Relaxed point defects in Hg3CdSe4 (Pmn21)

Each is one defect in a periodic cell, named by the atoms that it adds and removes. Nearby atoms may have rearranged, and its site needn't be the most stable one. Unless it was free, the lattice is the bulk crystal's, which may come from another functional.

Na in place of one Hg atom (Cd6Hg17NaSe24, charge -1), relaxed in r2SCAN+rVV10:
48
Lattice="0 7.5079 -7.0987 8.6683 0 -7.0987 -8.6683 -7.5079 -7.0987" pbc="T T T"
Hg 2.227 2.558 -17.796
Cd 0.005 -1.266 -17.738
Se -2.181 -2.468 -16.853
Se 0.023 1.267 -16.902
Hg -0.005 1.161 -14.264
Na -0.023 -6.284 -14.217
Hg -2.224 -2.565 -14.189
Hg 2.18 -2.597 -14.197
Cd 4.299 1.216 -14.197
Cd -4.322 1.273 -14.174
Hg 6.549 4.988 -14.199
Se -2.246 -5.024 -13.308
Se -0.007 -1.311 -13.307
Se -4.367 -1.235 -13.338
Se 2.147 2.45 -13.311
Se -2.131 2.47 -13.323
Hg -6.495 -4.964 -10.695
Hg -2.163 -4.983 -10.702
Hg -4.314 -1.204 -10.692
Cd 0.004 -1.216 -10.667
Hg 4.35 -1.19 -10.655
Hg -2.142 2.548 -10.665
Hg 6.589 2.532 -10.685
Hg 4.343 6.325 -10.671
Hg 2.214 2.551 -10.648
Se -6.482 -2.461 -9.754
Se -2.154 -2.467 -9.778
Se 2.16 -2.452 -9.769
Se 0.016 1.271 -9.775
Se -2.149 5.051 -9.774
Se 2.157 5.055 -9.772
Se -4.333 -6.208 -9.72
Se -4.311 1.283 -9.733
Se 4.367 1.304 -9.741
Hg 2.169 -2.558 -7.117
Hg -2.19 -2.535 -7.127
Hg -0.046 1.211 -7.104
Cd 4.316 1.229 -7.088
Hg 2.115 4.976 -7.095
Se 2.148 2.452 -6.259
Se -6.458 -5.04 -6.203
Se -4.341 -1.263 -6.214
Se -0.005 -1.306 -6.227
Se 4.333 -1.282 -6.232
Se -2.222 2.463 -6.248
Se -0.004 6.186 -6.149
Cd 0.013 -1.198 -3.586
Se 0.032 1.265 -2.738

Na in place of one Hg atom (Cd6Hg17NaSe24, charge +1), loosely relaxed in r2SCAN+rVV10:
48
Lattice="0 7.5079 -7.0987 8.6683 0 -7.0987 -8.6683 -7.5079 -7.0987" pbc="T T T"
Cd -0.038 -1.809 -17.968
Se 0.473 2.075 -16.925
Se -2.275 -2.352 -16.796
Hg -0.057 1.455 -14.359
Hg 0.02 -6.2 -14.26
Cd -4.413 1.245 -14.318
Hg 6.416 4.893 -14.325
Cd 4.435 1.075 -14.226
Hg 1.783 -2.806 -14.128
Hg -2.162 -2.55 -14.077
Se -4.414 -1.267 -13.406
Se -0.067 -1.112 -13.313
Se 2.251 2.282 -13.253
Se -2.156 -5.065 -13.248
Se -2.259 2.416 -13.223
Hg 4.226 6.286 -10.87
Hg -4.529 -0.906 -10.829
Hg 4.912 -0.751 -10.747
Hg 2.166 2.655 -10.677
Hg -6.344 -4.896 -10.591
Hg -2.047 -4.835 -10.56
Cd -0.222 -1.436 -10.65
Hg 6.632 2.664 -10.584
Hg -2.005 1.891 -10.528
Se -2.219 4.816 -9.876
Se -4.201 -6.264 -9.846
Se 1.535 -3.286 -9.737
Se -6.509 -2.399 -9.677
Se -2.505 -2.366 -9.722
Se 0.262 1.015 -9.681
Se -4.434 1.44 -9.712
Se 2.126 5.082 -9.725
Se 4.378 1.47 -9.639
Hg 1.975 -2.769 -7.07
Hg -2.308 -2.548 -7.068
Hg 2.08 4.893 -7.052
Hg -0.033 1.144 -7.013
Cd 4.344 1.193 -6.995
Se 4.188 -1.38 -6.401
Se -0.109 6.22 -6.295
Se -0.086 -1.373 -6.152
Se -2.177 2.439 -6.161
Se 2.158 2.416 -6.159
Se -4.517 -1.364 -6.107
Se -6.497 -5.159 -6.04
Na -4.702 -3.789 -4.276
Cd -0.079 -1.281 -3.504
Se 0.07 1.258 -2.704

One interstitial Ag atom (AgCd6Hg18Se24), relaxed in r2SCAN+rVV10 with the lattice free:
49
Lattice="8.7239 -0.0245 -0.003 -0.0237 7.5364 7.1358 17.4405 -0.0479 21.4003" pbc="T T T"
Hg 2.145 2.533 3.647
Hg 6.526 2.517 3.694
Se 4.329 1.242 4.491
Se 8.703 1.205 4.484
Cd 13.092 1.202 7.141
Hg 6.553 4.969 7.079
Hg 8.693 1.202 7.168
Hg 2.181 5.02 7.169
Se 6.521 2.479 8.03
Se 10.908 2.455 7.965
Se 4.38 6.242 7.996
Se 8.711 6.211 8.032
Hg 10.847 2.473 10.606
Hg 15.154 2.464 10.705
Hg 4.311 6.3 10.654
Cd 8.705 6.269 10.679
Se 8.666 1.226 11.531
Se 6.512 5.031 11.51
Se 10.863 4.994 11.542
Se 12.991 1.249 11.642
Hg 17.768 1.287 14.13
Hg 15.241 5.174 14.129
Hg 10.906 5.128 14.175
Cd 12.909 1.355 14.3
Se 15.244 2.551 15.049
Se 8.706 6.239 15.205
Se 13.081 6.265 15.203
Se 10.892 2.653 15.291
Hg 15.168 2.604 17.67
Cd 17.41 6.21 17.862
Hg 13.103 6.278 17.894
Hg 19.559 2.298 18.006
Se 19.607 4.939 18.612
Se 17.292 1.197 18.702
Se 21.834 1.205 18.747
Se 15.253 5.002 18.798
Hg 19.711 4.737 21.209
Hg 17.48 1.146 21.35
Cd 21.795 1.156 21.398
Hg 15.388 4.695 21.477
Ag 15.357 7.446 21.888
Se 19.636 2.366 22.344
Se 17.648 6.179 22.318
Se 21.72 6.256 22.262
Se 23.991 2.277 22.388
Hg 21.725 6.235 24.917
Cd 17.443 6.228 24.963
Se 23.954 5.006 25.816
Se 19.587 4.992 25.889
